Relaxed point defects in Sc6Ta2C7 (Fm-3m)

Each is one defect in a periodic cell, named by the atoms that it adds and removes. Nearby atoms may have rearranged, and its site needn't be the most stable one. Unless it was free, the lattice is the bulk crystal's, which may come from another functional.

One interstitial H atom (C28HSc24Ta8, net moment 1.5 μB), relaxed in r2SCAN with the lattice free:
61
Lattice="0 9.1621 0 -9.1621 0 0 0 0 9.1621" pbc="T T T"
Sc -4.567 2.205 0.007
C -6.86 2.276 0.007
C -2.274 2.276 0.007
Sc -9.148 2.381 0.007
C -9.148 4.568 0.007
Sc -6.93 4.568 0.007
H -4.567 4.568 0.007
Sc -2.204 4.568 0.007
Sc -9.148 6.755 0.007
C -6.86 6.861 0.007
Sc -4.567 6.932 0.007
C -2.274 6.861 0.007
Sc -6.754 9.149 0.007
C -4.567 9.149 0.007
Sc -2.38 9.149 0.007
Sc -9.148 4.568 2.194
Sc -4.567 9.149 2.194
C -9.148 2.277 2.298
Ta -6.858 2.277 2.298
C -4.567 2.276 2.3
Ta -2.276 2.277 2.298
C -6.86 4.568 2.3
C -2.274 4.568 2.3
C -9.148 6.859 2.298
Ta -6.858 6.86 2.298
C -4.567 6.861 2.3
Ta -2.276 6.86 2.298
C -6.858 9.149 2.298
C -2.276 9.149 2.298
Sc -4.567 4.568 2.37
Sc -9.148 9.149 2.395
Sc -9.148 2.18 4.588
C -6.858 2.277 4.588
C -2.276 2.277 4.588
Sc -4.567 2.381 4.588
Sc -6.754 4.568 4.588
C -4.567 4.568 4.588
Sc -2.38 4.568 4.588
Sc -4.567 6.755 4.588
C -6.858 6.859 4.588
C -2.276 6.859 4.588
Sc -9.148 6.956 4.588
C -9.148 9.149 4.588
Sc -6.955 9.149 4.588
Sc -2.179 9.149 4.588
Sc -4.567 4.568 6.806
Sc -9.148 9.149 6.781
C -9.148 2.277 6.878
Ta -6.858 2.277 6.878
C -4.567 2.276 6.876
Ta -2.276 2.277 6.878
C -6.86 4.568 6.876
C -2.274 4.568 6.876
C -9.148 6.859 6.878
Ta -6.858 6.86 6.878
C -4.567 6.861 6.876
Ta -2.276 6.86 6.878
C -6.858 9.149 6.878
C -2.276 9.149 6.878
Sc -9.148 4.568 6.982
Sc -4.567 9.149 6.982
